Relaxed point defects in Ca4Ta6O19 (I23)

Each is one defect in a periodic cell, named by the atoms that it adds and removes. Nearby atoms may have rearranged, and its site needn't be the most stable one. Unless it was free, the lattice is the bulk crystal's, which may come from another functional.

O in place of one Ca atom (Ca15O77Ta24, charge -1, atomic moments summing to 0.8 μB), loosely relaxed in r2SCAN:
116
Lattice="-9.2567 -9.2567 0 -9.2567 0 -9.2567 0 -9.2567 -9.2567" pbc="T T T"
O -13.83 -13.9 -17.212
Ca -10.556 -10.671 -16.965
O -9.401 -11.912 -15.393
O -9.155 -6.509 -15.429
Ca -12.573 -15.179 -15.219
Ca -15.205 -12.577 -15.186
O -9.402 -9.301 -15.1
O -11.261 -7.622 -14.069
O -7.294 -10.845 -14.01
Ta -9.266 -7.715 -13.993
O -13.885 -13.891 -13.896
O -10.504 -13.898 -13.872
O -17.214 -13.812 -13.9
O -13.867 -10.517 -13.9
Ta -12.309 -9.266 -13.915
O -13.897 -17.207 -13.833
Ta -6.177 -9.253 -13.816
O -11.244 -10.904 -13.667
Ta -9.26 -10.789 -13.736
O -7.303 -7.673 -13.675
Ca -15.175 -15.206 -12.578
Ca -12.581 -12.587 -12.589
O -9.264 -9.25 -12.543
O -9.462 -6.571 -12.357
Ta -9.258 -13.909 -12.312
Ta -9.238 -4.628 -12.349
O -9.063 -11.923 -12.189
O -15.407 -9.428 -11.911
O -12.192 -9.068 -11.926
O -3.016 -8.953 -11.898
O -6.231 -9.458 -11.842
O -7.616 -14.066 -11.263
O -10.9 -13.668 -11.253
O -7.642 -4.841 -11.219
O -10.792 -4.358 -11.196
O -13.657 -11.25 -10.908
O -14.018 -7.299 -10.851
O -4.354 -11.192 -10.79
Ta -13.742 -9.268 -10.797
Ta -4.588 -9.218 -10.796
O -4.852 -7.243 -10.833
Ca -16.99 -10.565 -10.656
Ca -10.625 -16.98 -10.601
Ca -10.472 -7.934 -10.608
O -13.894 -13.87 -10.52
Ca -7.93 -10.603 -10.471
O -6.576 -12.355 -9.461
O -11.839 -6.227 -9.459
O -6.609 -3.012 -9.485
O -11.905 -15.408 -9.425
O -9.298 -15.104 -9.412
Ta -7.715 -13.993 -9.269
Ta -10.791 -13.744 -9.269
O -9.254 -12.548 -9.266
Ta -13.909 -12.312 -9.27
O -15.112 -9.405 -9.305
O -12.554 -9.268 -9.258
Ta -13.816 -6.178 -9.263
O -6.513 -15.433 -9.156
Ta -4.63 -12.349 -9.239
O -9.236 -9.234 -9.236
O -5.913 -9.239 -9.228
O -0.023 -9.193 -9.173
O -3.375 -9.12 -9.241
Ta -4.591 -6.159 -9.218
O -9.221 -5.907 -9.246
Ta -7.695 -4.658 -9.239
Ta -10.786 -4.587 -9.223
O -11.921 -12.193 -9.073
O -9.233 -3.36 -9.14
O -6.585 -6.226 -9
O -11.893 -3.021 -8.957
O -4.611 -4.595 -7.98
Ca -10.606 -10.472 -7.937
Ca -7.93 -7.935 -7.945
Ta -13.999 -9.267 -7.721
Ta -4.658 -9.229 -7.702
O -13.677 -7.306 -7.682
O -14.069 -11.262 -7.629
O -4.839 -11.211 -7.649
O -4.411 -7.245 -7.598
O -10.848 -14.017 -7.3
O -7.676 -13.672 -7.306
O -7.593 -4.401 -7.255
O -10.815 -4.845 -7.247
O -12.359 -9.461 -6.581
O -3.014 -9.47 -6.613
O -6.229 -9 -6.59
O -15.434 -9.16 -6.514
Ta -9.256 -13.813 -6.183
O -9.463 -11.837 -6.231
O -8.983 -6.591 -6.232
Ta -9.2 -4.599 -6.157
O -9.24 -9.231 -5.905
Ca -3.29 -5.898 -5.916
Ca -5.912 -3.285 -5.899
O -7.245 -10.833 -4.847
O -11.205 -7.645 -4.846
Ta -9.224 -7.704 -4.664
Ta -9.218 -10.793 -4.587
Ta -12.347 -9.233 -4.637
Ta -6.154 -9.217 -4.6
O -4.593 -7.977 -4.615
O -7.962 -4.618 -4.595
O -4.598 -4.597 -4.603
O -1.28 -4.505 -4.607
O -4.604 -1.278 -4.514
O -11.192 -10.785 -4.358
O -7.242 -7.602 -4.408
O -9.122 -9.238 -3.358
Ca -5.898 -5.913 -3.295
Ca -3.288 -3.285 -3.291
O -8.966 -11.881 -2.996
O -9.455 -6.608 -3.025
O -4.515 -4.607 -1.285
O -0.875 -0.7 -0.669

O in place of one Ta atom (Ca16O77Ta23, charge -1), loosely relaxed in r2SCAN:
116
Lattice="-9.2567 -9.2567 0 -9.2567 0 -9.2567 0 -9.2567 -9.2567" pbc="T T T"
O -15.882 -15.76 -18.157
Ca -10.568 -10.624 -17.257
Ca -17.358 -17.172 -17.245
O -13.946 -13.874 -17.152
O -9.492 -11.888 -15.532
O -9.017 -6.594 -15.467
Ca -12.605 -15.214 -15.188
O -9.302 -9.255 -15.162
Ca -15.045 -12.497 -15.123
O -7.301 -10.843 -14.163
O -11.265 -7.665 -14.162
O -13.917 -10.531 -13.978
Ta -6.2 -9.252 -13.957
O -13.902 -17.235 -13.931
O -10.517 -13.836 -13.871
Ta -9.285 -10.826 -13.913
Ta -12.362 -9.274 -13.918
Ta -9.291 -7.7 -13.889
O -17.192 -13.942 -13.849
O -13.823 -13.889 -13.821
O -11.25 -10.876 -13.681
O -7.31 -7.67 -13.683
Ca -15.258 -15.156 -12.608
O -9.272 -9.264 -12.616
Ca -12.393 -12.712 -12.498
Ta -8.987 -13.889 -12.261
O -8.979 -11.876 -12.294
O -9.539 -6.614 -12.287
Ta -9.313 -4.619 -12.309
O -6.263 -9.433 -11.959
O -12.28 -9.076 -11.957
O -15.46 -9.512 -11.935
O -3.1 -9.098 -11.906
O -7.486 -14.175 -11.314
O -7.706 -4.849 -11.213
O -10.889 -4.382 -11.223
O -10.604 -13.645 -11.12
O -13.575 -11.266 -10.863
O -4.896 -7.262 -10.89
O -4.641 -11.242 -10.781
Ta -13.875 -9.283 -10.824
Ta -4.711 -9.229 -10.812
O -14.055 -7.326 -10.818
Ca -10.509 -17.329 -10.664
Ca -8.06 -10.318 -10.748
Ca -17.144 -10.603 -10.554
O -13.774 -13.889 -10.511
Ca -10.695 -7.949 -10.549
O -11.951 -15.627 -9.536
O -11.961 -6.23 -9.496
O -6.487 -3.047 -9.466
O -6.892 -12.044 -9.394
O -9.34 -15.542 -9.344
Ta -10.648 -14.304 -9.274
O -15.129 -9.368 -9.287
O -12.566 -9.297 -9.271
O -3.408 -9.309 -9.278
O -9.315 -9.213 -9.271
O -5.968 -9.14 -9.26
Ta -4.708 -6.155 -9.268
O -9.248 -3.329 -9.291
O -9.271 -0.107 -9.301
O -9.017 -12.55 -9.235
Ta -4.529 -12.393 -9.201
Ta -13.603 -12.336 -9.218
Ta -14.161 -6.181 -9.173
O -9.279 -5.947 -9.243
Ta -10.803 -4.811 -9.244
Ta -7.693 -4.464 -9.232
O -7.753 -13.017 -9.087
O -11.928 -3.059 -9.067
O -11.723 -12.364 -9.038
O -6.619 -6.165 -9.037
Ca -7.98 -7.882 -8.001
O -4.536 -4.652 -7.957
Ca -10.595 -10.502 -7.911
O -14.01 -11.256 -7.654
O -4.979 -11.206 -7.726
Ta -13.876 -9.249 -7.746
Ta -4.65 -9.217 -7.73
O -13.568 -7.32 -7.654
O -4.388 -7.272 -7.665
O -10.702 -14.154 -7.325
O -10.91 -4.818 -7.28
O -7.696 -4.399 -7.277
O -7.517 -13.485 -7.103
O -15.493 -9.044 -6.658
O -12.299 -9.505 -6.59
O -3.054 -9.522 -6.646
O -6.257 -8.991 -6.621
Ta -9.13 -13.865 -6.17
O -9.539 -11.898 -6.235
O -9.074 -6.587 -6.235
Ta -9.33 -4.61 -6.121
Ca -3.26 -5.85 -5.97
O -9.303 -9.255 -5.927
Ca -5.956 -3.359 -5.949
O -7.311 -10.838 -4.866
O -11.264 -7.665 -4.829
Ta -6.207 -9.243 -4.662
O -7.924 -4.576 -4.683
Ta -9.289 -10.798 -4.646
Ta -12.369 -9.261 -4.64
O -4.642 -7.983 -4.612
Ta -9.277 -7.692 -4.642
O -4.587 -4.614 -4.623
O -1.24 -4.602 -4.638
O -4.662 -1.288 -4.617
O -11.259 -10.858 -4.385
O -7.298 -7.654 -4.411
O -9.292 -9.245 -3.36
Ca -5.818 -5.991 -3.289
Ca -3.39 -3.247 -3.303
O -9.028 -11.908 -3.057
O -9.483 -6.582 -3.087
O -4.779 -4.616 -1.206

O in place of one Ta atom (Ca16O77Ta23, charge -3), loosely relaxed in r2SCAN:
116
Lattice="-9.2567 -9.2567 0 -9.2567 0 -9.2567 0 -9.2567 -9.2567" pbc="T T T"
O -11.91 -12.257 -18.141
O -14.115 -13.799 -17.373
Ca -17.377 -16.988 -17.309
Ca -10.475 -10.625 -17.121
Ca -15.043 -12.585 -15.357
O -9.466 -12.002 -15.367
O -9.06 -6.677 -15.42
Ca -12.654 -15.334 -15.218
O -9.322 -9.327 -15.077
O -7.264 -10.867 -14.131
O -11.244 -7.675 -14.058
O -13.904 -17.214 -13.996
O -13.858 -13.917 -13.927
O -13.859 -10.603 -13.933
Ta -12.309 -9.3 -13.873
Ta -6.19 -9.249 -13.932
Ta -9.229 -10.91 -13.778
Ta -9.27 -7.792 -13.835
O -17.23 -14.013 -13.75
O -10.458 -13.976 -13.738
O -11.223 -10.92 -13.603
O -7.305 -7.674 -13.604
Ca -15.274 -15.077 -12.543
Ca -12.563 -12.646 -12.544
O -9.22 -9.353 -12.536
O -8.919 -12.067 -12.269
Ta -9.395 -4.736 -12.286
Ta -9.248 -14.089 -12.179
O -9.546 -6.702 -12.202
O -12.333 -18.129 -11.97
O -15.485 -9.479 -11.946
O -6.188 -9.462 -11.944
O -12.229 -9.073 -11.907
O -7.319 -14.44 -11.325
O -10.832 -13.636 -11.21
O -7.751 -4.871 -11.159
O -10.881 -4.427 -11.1
O -13.989 -7.215 -11.001
O -13.672 -11.176 -10.891
O -4.17 -11.076 -10.877
Ta -13.883 -9.184 -10.853
O -4.872 -7.176 -10.869
Ta -4.666 -9.149 -10.82
O -13.968 -13.823 -10.56
Ca -8.218 -10.663 -10.486
Ca -17.203 -10.502 -10.534
Ca -10.677 -17.11 -10.416
Ca -10.684 -7.865 -10.385
O -7.013 -14.443 -9.9
O -6.526 -11.869 -9.705
O -9.39 -15.303 -9.493
O -6.671 -3.005 -9.458
O -11.987 -15.322 -9.386
Ta -4.802 -12.198 -9.388
Ta -13.983 -5.984 -9.419
Ta -13.856 -12.279 -9.288
O -15.19 -9.197 -9.341
O -12.644 -9.152 -9.286
O -3.315 -9.061 -9.266
O -12.034 -6.147 -9.349
Ta -10.479 -13.811 -9.195
O -9.381 -12.315 -9.199
O -9.346 -9.184 -9.169
O -0.043 -9.247 -9.217
O -5.861 -9.095 -9.243
Ta -4.598 -6.09 -9.223
O -9.306 -5.879 -9.16
Ta -7.731 -4.619 -9.216
Ta -10.867 -4.545 -9.09
O -9.301 -3.318 -9.086
O -11.988 -12.332 -8.993
O -6.637 -6.195 -8.992
Ca -7.899 -7.938 -7.989
O -4.743 -4.55 -7.97
Ca -10.561 -10.629 -7.902
Ta -13.964 -9.137 -7.76
O -13.887 -7.175 -7.781
O -14.153 -11.123 -7.721
O -4.775 -11.131 -7.715
Ta -4.546 -9.17 -7.727
O -4.424 -7.201 -7.568
O -10.661 -14.11 -7.268
O -7.517 -13.729 -7.152
O -7.649 -4.419 -7.184
O -10.87 -4.909 -7.122
O -12.358 -9.368 -6.648
O -2.962 -9.449 -6.591
O -6.198 -9.075 -6.616
O -15.572 -8.989 -6.636
Ta -9.003 -13.92 -6.171
O -9.002 -6.684 -6.231
O -9.468 -11.977 -6.137
Ta -9.201 -4.725 -6.072
Ca -3.089 -5.855 -5.985
Ca -5.829 -3.299 -6.047
O -9.275 -9.347 -5.879
O -11.205 -7.685 -4.9
O -7.268 -10.962 -4.846
Ta -6.172 -9.373 -4.674
O -4.533 -4.624 -4.741
O -4.639 -1.269 -4.683
Ta -12.355 -9.251 -4.643
O -4.62 -8.066 -4.59
Ta -9.237 -7.821 -4.65
Ta -9.256 -10.912 -4.55
O -7.273 -7.75 -4.476
O -7.954 -4.826 -4.507
O -1.326 -4.663 -4.535
O -11.254 -10.837 -4.394
Ca -5.806 -6.098 -3.619
O -9.175 -9.337 -3.331
Ca -3.305 -3.369 -3.285
O -9.07 -11.974 -2.967
O -9.51 -6.749 -3
O -4.488 -4.489 -1.418
O -6.724 -6.538 -0.192

O in place of one Ta atom (Ca16O77Ta23, charge -5), loosely relaxed in r2SCAN:
116
Lattice="-9.2567 -9.2567 0 -9.2567 0 -9.2567 0 -9.2567 -9.2567" pbc="T T T"
O -15.704 -16.218 -17.831
Ca -10.699 -10.611 -17.324
Ca -17.646 -17.106 -17.169
O -14.001 -13.883 -17.223
O -9.547 -11.848 -15.584
O -9.055 -6.549 -15.394
Ca -15.073 -12.536 -15.255
O -9.277 -9.175 -15.183
Ca -12.567 -15.228 -15.15
O -7.29 -10.82 -14.174
O -11.25 -7.603 -14.079
Ta -9.256 -10.773 -13.979
O -13.881 -17.214 -13.931
O -13.842 -13.87 -13.857
O -10.581 -13.87 -13.945
O -13.869 -10.498 -13.948
Ta -12.309 -9.24 -13.888
Ta -6.163 -9.225 -13.89
O -17.228 -13.885 -13.814
O -11.247 -10.863 -13.752
Ta -9.271 -7.652 -13.813
O -7.282 -7.643 -13.612
O -9.303 -9.251 -12.653
Ca -12.402 -12.653 -12.565
Ca -15.224 -15.063 -12.503
O -9.129 -11.839 -12.366
Ta -9.342 -4.578 -12.358
Ta -9.08 -13.842 -12.332
O -9.532 -6.586 -12.224
O -15.459 -9.473 -11.898
O -6.247 -9.486 -11.913
O -12.188 -9.122 -11.914
O -3.077 -8.924 -11.907
O -7.514 -13.939 -11.477
O -10.931 -4.34 -11.259
O -10.728 -13.693 -11.233
O -7.721 -4.848 -11.236
O -13.627 -11.311 -10.943
O -4.321 -11.165 -10.863
O -4.906 -7.25 -10.869
Ta -13.811 -9.328 -10.808
Ta -4.678 -9.226 -10.79
O -13.961 -7.39 -10.784
Ca -10.581 -17.088 -10.563
O -14.029 -13.896 -10.526
Ca -8.19 -10.77 -10.492
Ca -17.174 -10.578 -10.492
Ca -10.634 -7.874 -10.442
O -6.678 -15.249 -9.675
O -11.994 -15.379 -9.48
O -6.574 -11.928 -9.522
O -11.988 -6.164 -9.505
O -6.66 -3.045 -9.465
Ta -4.853 -12.351 -9.355
O -9.404 -15.454 -9.297
Ta -10.449 -13.899 -9.271
Ta -13.873 -12.333 -9.254
O -15.056 -9.526 -9.288
O -12.527 -9.381 -9.257
O -3.343 -9.182 -9.252
O -9.334 -5.901 -9.274
Ta -7.748 -4.667 -9.269
Ta -10.914 -4.572 -9.283
O -9.322 -3.348 -9.262
O -9.394 -12.363 -9.202
O -9.32 -9.231 -9.226
O -5.888 -9.134 -9.219
Ta -14.015 -6.152 -9.174
Ta -4.598 -6.161 -9.236
O -12 -12.45 -9.066
O -6.674 -6.251 -9.02
O -11.974 -3.028 -9.029
Ca -10.632 -10.705 -8.045
Ca -7.946 -7.981 -7.962
O -4.747 -4.633 -7.957
O -4.758 -11.178 -7.667
Ta -13.863 -9.271 -7.712
Ta -4.603 -9.238 -7.702
O -14.081 -11.287 -7.594
O -13.423 -7.362 -7.64
O -4.414 -7.243 -7.588
O -10.724 -14.065 -7.296
O -10.962 -4.868 -7.296
O -7.737 -4.393 -7.309
O -7.543 -13.538 -7.154
O -12.298 -9.599 -6.566
O -2.973 -9.385 -6.608
O -15.448 -9.033 -6.608
O -6.218 -9.025 -6.576
Ta -9.065 -13.8 -6.244
O -9.523 -11.845 -6.157
O -9.036 -6.573 -6.249
Ta -9.374 -4.584 -6.217
Ca -3.192 -5.812 -5.97
Ca -6.001 -3.443 -5.989
O -9.151 -9.229 -5.897
O -11.206 -7.691 -4.89
O -7.246 -10.86 -4.81
O -8.015 -4.475 -4.764
Ta -9.21 -7.661 -4.654
Ta -9.208 -10.764 -4.598
Ta -12.325 -9.264 -4.605
Ta -6.159 -9.225 -4.608
O -4.618 -4.638 -4.626
O -1.298 -4.581 -4.603
O -4.612 -7.979 -4.531
O -4.626 -1.265 -4.546
O -7.238 -7.599 -4.403
O -11.207 -10.807 -4.304
O -9.223 -9.204 -3.347
Ca -3.366 -3.285 -3.313
O -9.445 -6.562 -3.096
Ca -5.806 -5.941 -3.115
O -9.01 -11.869 -2.995
O -4.634 -4.61 -1.337
O -0.102 -0.061 -0.053

O in place of one Ta atom (Ca16O77Ta23, charge -7), loosely relaxed in r2SCAN:
116
Lattice="-9.2567 -9.2567 0 -9.2567 0 -9.2567 0 -9.2567 -9.2567" pbc="T T T"
O -11.892 -12.084 -18.293
Ca -17.477 -16.946 -17.365
O -13.087 -13.922 -17.243
Ca -10.569 -10.613 -17.227
O -9.089 -6.551 -15.487
O -9.559 -11.885 -15.44
Ca -12.389 -15.027 -15.198
O -9.403 -9.256 -15.158
Ca -15.133 -12.504 -15.105
O -11.353 -7.604 -14.15
O -7.414 -10.856 -14.098
O -13.97 -10.513 -13.962
Ta -9.373 -7.691 -13.968
O -14.044 -17.215 -13.891
O -10.49 -13.972 -13.919
O -17.154 -13.893 -13.861
Ta -12.423 -9.253 -13.888
Ta -6.3 -9.261 -13.884
O -13.824 -13.878 -13.82
Ta -9.376 -10.812 -13.805
O -7.412 -7.658 -13.676
O -11.353 -10.906 -13.625
Ca -15.148 -15.247 -12.558
O -9.406 -9.251 -12.611
Ca -12.528 -12.707 -12.354
Ta -9.061 -13.995 -12.276
O -9.085 -11.954 -12.286
O -9.56 -6.618 -12.339
Ta -9.224 -4.664 -12.349
O -15.558 -9.496 -11.932
O -6.374 -9.423 -11.924
O -12.295 -9.042 -11.929
O -3.304 -9.014 -11.938
O -7.523 -14.271 -11.385
O -10.737 -13.73 -11.227
O -7.644 -4.923 -11.248
O -10.689 -4.356 -11.18
O -3.987 -11.304 -11.055
O -13.666 -11.238 -10.896
Ta -13.938 -9.252 -10.815
O -4.913 -7.368 -10.819
O -14.155 -7.255 -10.846
Ta -4.853 -9.581 -10.733
O -13.968 -13.935 -10.57
Ca -10.56 -7.899 -10.556
Ca -10.767 -17.115 -10.511
Ca -17.221 -10.561 -10.502
Ca -8.213 -10.815 -10.409
O -6.079 -11.269 -10.041
O -6.676 -3.079 -9.566
O -11.89 -6.434 -9.486
O -12.012 -15.383 -9.399
Ta -4.653 -12.388 -9.384
O -15.241 -9.528 -9.378
O -9.352 -5.909 -9.36
O -9.394 -15.397 -9.346
Ta -10.5 -13.883 -9.26
O -5.895 -13.884 -9.254
O -3.48 -9.322 -9.252
O -12.729 -9.202 -9.263
O -0.126 -9.239 -9.307
Ta -4.681 -6.211 -9.328
Ta -11.172 -4.632 -9.264
Ta -7.876 -4.623 -9.257
O -9.394 -12.367 -9.176
Ta -13.934 -12.308 -9.189
O -9.378 -9.267 -9.211
O -9.347 -3.336 -9.167
O -12.01 -12.384 -9.114
O -5.992 -8.996 -9.138
Ta -13.915 -6.13 -9.136
O -6.68 -6.177 -8.955
O -15.341 -7.254 -8.481
Ca -10.767 -10.65 -8.013
Ca -7.961 -7.949 -8.014
O -4.715 -4.582 -7.944
Ta -14.111 -8.942 -7.78
O -4.898 -11.265 -7.67
O -14.17 -11.155 -7.695
Ta -4.692 -9.27 -7.699
O -4.417 -7.281 -7.623
O -13.245 -7.215 -7.465
O -10.739 -14.037 -7.291
O -10.684 -4.897 -7.345
O -7.648 -4.331 -7.272
O -7.529 -13.493 -7.132
O -12.563 -9.5 -6.574
O -3.043 -9.471 -6.59
O -15.625 -9.092 -6.588
O -6.305 -9.019 -6.582
Ta -9.069 -13.765 -6.241
O -9.553 -11.836 -6.219
O -8.998 -6.612 -6.233
Ca -3.278 -5.808 -6.175
Ta -9.234 -4.58 -6.166
Ca -5.893 -3.277 -5.965
O -9.276 -9.251 -5.897
O -7.338 -10.876 -4.865
O -11.304 -7.704 -4.857
Ta -9.34 -7.701 -4.68
O -7.898 -4.615 -4.658
O -4.568 -4.642 -4.7
Ta -9.346 -10.807 -4.583
Ta -12.511 -9.252 -4.628
Ta -6.294 -9.26 -4.627
O -4.713 -7.999 -4.555
O -1.228 -4.523 -4.6
O -4.786 -1.297 -4.618
O -11.306 -10.805 -4.405
O -7.335 -7.637 -4.394
O -9.278 -9.258 -3.363
Ca -5.87 -6.014 -3.411
Ca -3.132 -3.486 -3.33
O -8.997 -11.893 -3.025
O -9.551 -6.667 -3.048
O -3.835 -4.598 -1.284

O in place of one Ta atom (Ca16O77Ta23, charge -2, atomic moments summing to 0.9 μB), loosely relaxed in r2SCAN:
116
Lattice="-9.2567 -9.2567 0 -9.2567 0 -9.2567 0 -9.2567 -9.2567" pbc="T T T"
O -15.892 -15.785 -18.158
Ca -10.592 -10.638 -17.279
Ca -17.38 -17.176 -17.235
O -13.972 -13.866 -17.167
O -9.51 -11.882 -15.544
O -9.019 -6.617 -15.459
Ca -12.606 -15.222 -15.173
O -9.298 -9.248 -15.151
Ca -15.029 -12.503 -15.147
O -7.299 -10.841 -14.167
O -11.269 -7.667 -14.158
O -13.914 -10.535 -13.981
Ta -6.198 -9.248 -13.953
O -13.902 -17.235 -13.94
O -10.525 -13.843 -13.886
Ta -9.283 -10.831 -13.923
Ta -12.36 -9.274 -13.912
Ta -9.292 -7.692 -13.87
O -17.214 -14.01 -13.754
O -13.825 -13.893 -13.813
O -11.251 -10.879 -13.678
O -7.31 -7.673 -13.652
Ca -15.275 -15.127 -12.575
O -9.279 -9.275 -12.618
Ca -12.383 -12.721 -12.494
Ta -8.991 -13.901 -12.283
O -8.976 -11.885 -12.309
Ta -9.36 -4.649 -12.314
O -9.573 -6.648 -12.243
O -15.47 -9.504 -11.93
O -6.255 -9.441 -11.95
O -12.276 -9.084 -11.948
O -3.093 -9.051 -11.912
O -7.479 -14.261 -11.395
O -7.737 -4.868 -11.186
O -10.934 -4.386 -11.198
O -10.613 -13.66 -11.143
O -13.584 -11.264 -10.868
O -4.878 -7.249 -10.88
O -4.565 -11.226 -10.809
Ca -8.097 -10.315 -10.759
Ta -13.879 -9.284 -10.821
Ta -4.697 -9.223 -10.814
O -14.05 -7.328 -10.814
Ca -10.507 -17.298 -10.661
O -13.801 -13.88 -10.505
Ca -17.148 -10.597 -10.545
Ca -10.721 -7.95 -10.512
O -11.941 -15.562 -9.495
O -6.853 -11.969 -9.545
O -11.982 -6.232 -9.474
O -6.506 -3.039 -9.465
O -9.325 -15.55 -9.369
Ta -10.587 -14.262 -9.277
O -7.726 -12.964 -9.253
O -9.012 -12.478 -9.293
O -15.131 -9.373 -9.283
O -12.573 -9.293 -9.268
O -3.391 -9.29 -9.274
O -9.322 -9.201 -9.255
O -5.951 -9.123 -9.261
Ta -4.692 -6.15 -9.253
O -9.27 -3.326 -9.271
O -9.287 -0.106 -9.3
Ta -4.575 -12.384 -9.23
Ta -13.612 -12.333 -9.219
Ta -14.176 -6.178 -9.167
O -9.298 -5.939 -9.219
Ta -10.829 -4.801 -9.238
Ta -7.708 -4.465 -9.241
O -11.962 -3.066 -9.057
O -11.735 -12.345 -9.046
O -6.612 -6.155 -9.023
Ca -7.975 -7.876 -8.005
Ca -10.545 -10.543 -7.889
O -4.537 -4.638 -7.948
O -14.026 -11.255 -7.651
O -4.97 -11.196 -7.736
Ta -13.876 -9.251 -7.742
Ta -4.642 -9.217 -7.73
O -13.582 -7.319 -7.644
O -4.38 -7.267 -7.648
O -10.628 -14.114 -7.34
O -10.944 -4.812 -7.272
O -7.703 -4.401 -7.279
O -7.479 -13.517 -7.026
O -15.498 -9.037 -6.653
O -12.295 -9.527 -6.597
O -3.047 -9.519 -6.64
O -6.253 -9 -6.617
Ta -9.02 -13.869 -6.168
O -9.518 -11.912 -6.174
O -9.076 -6.59 -6.245
Ta -9.342 -4.612 -6.144
Ca -3.17 -5.794 -5.99
Ca -5.966 -3.38 -5.955
O -9.292 -9.276 -5.917
O -11.262 -7.678 -4.863
O -7.302 -10.856 -4.837
Ta -6.204 -9.256 -4.659
Ta -9.273 -7.705 -4.656
O -7.942 -4.55 -4.717
Ta -9.281 -10.819 -4.607
Ta -12.365 -9.266 -4.644
O -4.644 -7.996 -4.588
O -4.576 -4.625 -4.645
O -1.274 -4.623 -4.605
O -4.662 -1.286 -4.615
O -11.261 -10.85 -4.361
O -7.296 -7.658 -4.427
O -9.284 -9.242 -3.346
Ca -5.78 -6.023 -3.31
Ca -3.37 -3.268 -3.316
O -9.511 -6.591 -3.118
O -9.042 -11.923 -3.025
O -4.798 -4.62 -1.219

O in place of one Ta atom (Ca16O77Ta23, charge -4, atomic moments summing to 0.9 μB), loosely relaxed in r2SCAN:
116
Lattice="-9.2567 -9.2567 0 -9.2567 0 -9.2567 0 -9.2567 -9.2567" pbc="T T T"
O -15.819 -15.981 -17.908
O -13.952 -13.867 -17.256
Ca -10.697 -10.6 -17.261
Ca -17.583 -17.236 -17.111
O -9.577 -11.867 -15.521
O -9.046 -6.589 -15.405
Ca -12.579 -15.224 -15.17
Ca -15.04 -12.516 -15.248
O -9.298 -9.21 -15.156
O -7.307 -10.817 -14.171
O -11.261 -7.611 -14.077
O -13.898 -17.218 -13.947
O -13.83 -13.87 -13.857
O -10.55 -13.899 -13.917
Ta -9.277 -10.802 -13.919
O -13.893 -10.5 -13.938
Ta -12.346 -9.226 -13.867
Ta -6.183 -9.232 -13.884
O -17.213 -13.937 -13.798
Ta -9.285 -7.677 -13.813
O -11.267 -10.84 -13.639
O -7.3 -7.655 -13.599
O -9.306 -9.266 -12.613
Ca -15.233 -15.077 -12.533
Ca -12.409 -12.697 -12.509
Ta -9.335 -4.616 -12.354
Ta -9.049 -13.917 -12.322
O -9.037 -11.902 -12.344
O -9.531 -6.615 -12.213
O -15.513 -9.48 -11.909
O -6.228 -9.489 -11.913
O -12.288 -8.992 -11.886
O -3.07 -8.916 -11.931
O -7.492 -14.21 -11.472
O -10.681 -13.71 -11.218
O -7.711 -4.863 -11.229
O -10.924 -4.387 -11.244
O -13.671 -11.236 -10.908
O -4.273 -11.151 -10.877
O -4.888 -7.242 -10.874
Ta -13.897 -9.291 -10.797
Ta -4.653 -9.223 -10.797
O -14.189 -7.288 -10.799
O -13.966 -13.881 -10.554
Ca -10.57 -17.108 -10.533
Ca -8.164 -10.755 -10.472
Ca -17.22 -10.617 -10.499
Ca -10.605 -7.904 -10.46
O -6.54 -11.981 -9.585
O -11.959 -15.381 -9.466
O -11.966 -6.194 -9.502
O -6.636 -3.053 -9.477
Ta -4.806 -12.322 -9.36
O -9.355 -15.478 -9.278
O -6.758 -14.84 -9.347
Ta -10.391 -13.921 -9.258
Ta -13.83 -12.355 -9.255
O -15.151 -9.345 -9.265
O -12.605 -9.299 -9.265
O -3.335 -9.164 -9.252
Ta -4.563 -6.162 -9.257
Ta -13.899 -6.114 -9.253
O -9.307 -5.897 -9.252
Ta -7.712 -4.668 -9.264
Ta -10.857 -4.543 -9.276
O -9.299 -3.335 -9.281
O -9.341 -12.384 -9.185
O -9.317 -9.241 -9.213
O -5.884 -9.146 -9.232
O -11.96 -12.409 -9.087
O -6.636 -6.238 -9.012
O -11.925 -3.009 -9.027
Ca -10.592 -10.712 -8.001
Ca -7.948 -7.964 -7.967
O -4.704 -4.624 -7.968
O -14.117 -11.236 -7.657
O -4.741 -11.173 -7.685
Ta -13.897 -9.245 -7.704
Ta -4.61 -9.222 -7.707
O -13.53 -7.306 -7.674
O -4.406 -7.238 -7.603
O -10.698 -14.066 -7.299
O -10.942 -4.87 -7.298
O -7.741 -4.367 -7.303
O -7.502 -13.55 -7.115
O -12.313 -9.56 -6.596
O -2.998 -9.393 -6.579
O -15.5 -8.997 -6.613
O -6.227 -9.04 -6.594
O -9.044 -6.593 -6.257
Ta -9.035 -13.838 -6.231
O -9.514 -11.889 -6.155
Ta -9.359 -4.614 -6.196
Ca -3.16 -5.796 -6.02
Ca -5.993 -3.386 -6.007
O -9.201 -9.269 -5.911
O -11.234 -7.695 -4.929
O -7.268 -10.884 -4.824
O -7.975 -4.535 -4.752
Ta -9.251 -7.701 -4.667
O -4.584 -4.606 -4.702
Ta -9.242 -10.796 -4.601
Ta -12.348 -9.265 -4.623
Ta -6.198 -9.256 -4.621
O -1.282 -4.616 -4.601
O -4.648 -1.27 -4.599
O -4.655 -7.974 -4.549
O -7.274 -7.628 -4.442
O -11.236 -10.825 -4.337
O -9.239 -9.234 -3.357
Ca -5.795 -5.985 -3.363
Ca -3.341 -3.317 -3.316
O -9.507 -6.616 -3.107
O -9.035 -11.902 -3.003
O -4.55 -4.587 -1.358
O -0.102 -0.087 -0.023
